Relaxed surfaces of MgRu2O6 (P-31m)

Miller indices refer to the conventional cell with roughly a = 5.1 Å, c = 4.3 Å. A slab's termination, or an adsorbate's site, needn't be the most stable one. Unless it was free, the lattice is the bulk crystal's, which may come from another functional.

A (0001) slab (8 Mg, 48 O and 16 Ru atoms), relaxed in r2SCAN with the first 38 atoms held:
72
Lattice="5.0336 0 0 0 8.7185 0 0 0 32.3511" pbc="T T F"
Mg 0 0 11.693
Mg 2.517 4.359 11.693
O 3.265 0 12.881
O 0.884 1.532 12.881
O 3.401 2.828 12.881
O 0.748 4.359 12.881
O 3.401 5.891 12.881
O 0.884 7.187 12.881
Ru 2.517 1.453 13.934
Ru 0 2.906 13.934
Ru 0 5.812 13.934
Ru 2.517 7.265 13.934
O 1.769 0 14.987
O 4.149 1.532 14.987
O 1.633 2.828 14.987
O 4.285 4.359 14.987
O 1.633 5.891 14.987
O 4.149 7.187 14.987
Mg 0 0 16.176
Mg 2.517 4.359 16.176
O 3.265 0 17.364
O 0.884 1.532 17.364
O 3.401 2.828 17.364
O 0.748 4.359 17.364
O 3.401 5.891 17.364
O 0.884 7.187 17.364
Ru 2.517 1.453 18.417
Ru 0 2.906 18.417
Ru 0 5.812 18.417
Ru 2.517 7.265 18.417
O 1.769 0 19.47
O 4.149 1.532 19.47
O 1.633 2.828 19.47
O 4.285 4.359 19.47
O 1.633 5.891 19.47
O 4.149 7.187 19.47
Mg 0 0 20.658
Mg 2.517 4.359 20.658
O 0.737 4.36 8.141
O 3.146 0 8.302
O 0.928 1.691 8.318
O 0.928 7.028 8.317
O 3.495 2.814 8.374
O 3.495 5.904 8.373
Mg 0.022 0 8.834
Ru 2.534 1.539 9.352
Ru 0.03 3.117 9.361
Ru 0.03 5.602 9.36
Ru 2.534 7.18 9.351
O 1.649 0 10.304
O 4.262 1.45 10.3
O 4.262 7.269 10.299
O 1.669 2.901 10.428
O 1.669 5.818 10.428
O 4.274 4.36 10.626
O 3.277 -0.001 21.726
O 0.848 1.458 21.923
O 0.848 7.26 21.923
O 0.867 4.359 22.047
O 3.288 2.909 22.052
O 3.288 5.808 22.052
Ru 2.487 1.242 22.991
Ru 5.017 2.82 23
Ru 5.017 5.898 23.001
Ru 2.487 7.476 22.991
Mg 2.495 4.359 23.517
O 4.055 1.545 23.977
O 1.588 2.669 24.033
O 4.405 4.359 24.049
O 1.589 6.049 24.034
O 4.056 7.174 23.978
O 1.78 0 24.21

A (0001) slab (4 Mg, 24 O and 8 Ru atoms, net moment 0.5 μB), relaxed in r2SCAN with the first 18 atoms held:
36
Lattice="5.0336 0 0 -2.5168 4.3592 0 0 0 31.1627" pbc="T T F"
O 3.265 0 11.693
O 0.884 1.532 11.693
O -1.633 2.828 11.693
Ru 2.517 1.453 12.746
Ru 0 2.906 12.746
O 1.769 0 13.799
O -0.884 1.532 13.799
O 1.633 2.828 13.799
Mg 0 0 14.987
O 3.265 0 16.176
O 0.884 1.532 16.176
O -1.633 2.828 16.176
Ru 2.517 1.453 17.229
Ru 0 2.906 17.229
O 1.769 0 18.281
O -0.884 1.532 18.281
O 1.633 2.828 18.281
Mg 0 0 19.47
O 0.971 1.688 7.223
O -1.54 2.674 7.223
O 0.569 4.356 7.223
Ru 0 2.906 8.231
Ru 2.517 1.453 8.254
O -0.874 1.529 9.312
O 1.629 2.838 9.312
O -0.755 4.351 9.312
Mg 0 0 10.475
O 3.451 0 20.861
O 0.791 1.371 20.861
O -1.725 2.989 20.861
Ru 2.517 1.453 21.842
Ru 0 2.906 21.842
Mg 0 0 22.39
O 1.873 0 22.956
O -0.936 1.622 22.956
O 1.581 2.738 22.956

A (10-12) slab (12 Mg, 72 O and 24 Ru atoms), relaxed in r2SCAN with the first 40 atoms held:
108
Lattice="5.0336 0 0 0 19.6068 0 0 0 26.2595" pbc="T T F"
O 4.285 9.483 11.076
O 4.285 19.286 11.076
O 3.265 4.643 11.197
O 3.265 14.447 11.197
Ru 2.517 6.417 11.469
Ru 2.517 16.22 11.469
O 1.633 8.121 11.777
O 1.633 17.924 11.777
O 0.884 3.281 11.897
O 0.884 13.084 11.897
Mg 2.517 0.223 12.133
Mg 2.517 10.026 12.133
O 4.149 6.968 12.369
O 4.149 16.772 12.369
O 3.401 2.128 12.49
O 3.401 11.932 12.49
Ru 2.517 3.832 12.798
Ru 2.517 13.636 12.798
O 1.769 5.606 13.07
O 1.769 15.409 13.07
O 0.748 0.766 13.19
O 0.748 10.57 13.19
Ru 0 2.54 13.462
Ru 0 12.343 13.462
O 4.149 4.244 13.77
O 4.149 14.047 13.77
O 3.401 9.208 13.89
O 3.401 19.011 13.89
Mg 0 6.149 14.126
Mg 0 15.953 14.126
O 1.633 3.091 14.362
O 1.633 12.895 14.362
O 0.884 8.055 14.483
O 0.884 17.858 14.483
Ru 0 9.759 14.791
Ru 0 19.562 14.791
O 4.285 1.729 15.063
O 4.285 11.533 15.063
O 3.265 6.693 15.183
O 3.265 16.496 15.183
O 2.822 3.017 7.13
O 2.822 12.82 7.13
O 2.125 6.261 7.37
O 2.125 16.064 7.37
O 0.885 1.139 7.879
Ru 2.799 4.726 7.904
O 0.885 10.942 7.879
Ru 2.799 14.529 7.904
O 3.358 0.105 8.372
Mg 2.442 8.051 8.41
O 3.358 9.908 8.372
Mg 2.442 17.855 8.41
O 4.42 4.856 8.473
O 4.42 14.659 8.473
Ru 2.438 1.879 8.656
Ru 2.438 11.682 8.656
O 1.781 3.652 9.121
O 0.649 8.474 9.14
O 1.781 13.456 9.121
O 0.649 18.277 9.14
Ru 4.989 0.524 9.396
Ru 4.989 10.328 9.396
O 4.121 2.21 9.662
O 4.121 12.013 9.662
O 3.401 7.144 9.902
O 3.401 16.947 9.902
Mg 0.045 4.062 10.216
Mg 0.045 13.865 10.216
O 1.604 1.034 10.263
O 1.604 10.837 10.263
O 0.906 6.027 10.485
O 0.906 15.83 10.485
Ru 5.03 7.739 10.824
Ru 5.03 17.542 10.824
Ru 2.52 8.437 15.436
Ru 2.52 18.24 15.436
O 1.611 0.346 15.774
O 1.611 10.149 15.774
Mg 2.471 2.31 16.044
O 0.913 5.339 15.997
Mg 2.471 12.114 16.044
O 0.913 15.142 15.997
O 4.149 9.032 16.357
O 4.149 18.835 16.357
O 3.43 4.163 16.598
O 3.43 13.966 16.598
Ru 2.562 5.848 16.863
Ru 2.562 15.652 16.864
O 0.736 2.72 17.139
O 1.868 7.702 17.12
O 0.736 12.523 17.139
O 1.868 17.505 17.12
Ru 0.079 4.494 17.603
Ru 0.079 14.297 17.603
O 3.13 1.517 17.786
Mg 0.075 8.124 17.85
O 3.13 11.32 17.786
Mg 0.075 17.928 17.85
O 4.192 6.268 17.887
O 4.192 16.071 17.887
Ru 4.752 1.646 18.356
O 1.632 5.234 18.381
Ru 4.752 11.45 18.355
O 1.632 15.037 18.381
O 0.392 0.112 18.889
O 0.392 9.915 18.889
O 4.728 3.355 19.13
O 4.728 13.159 19.13
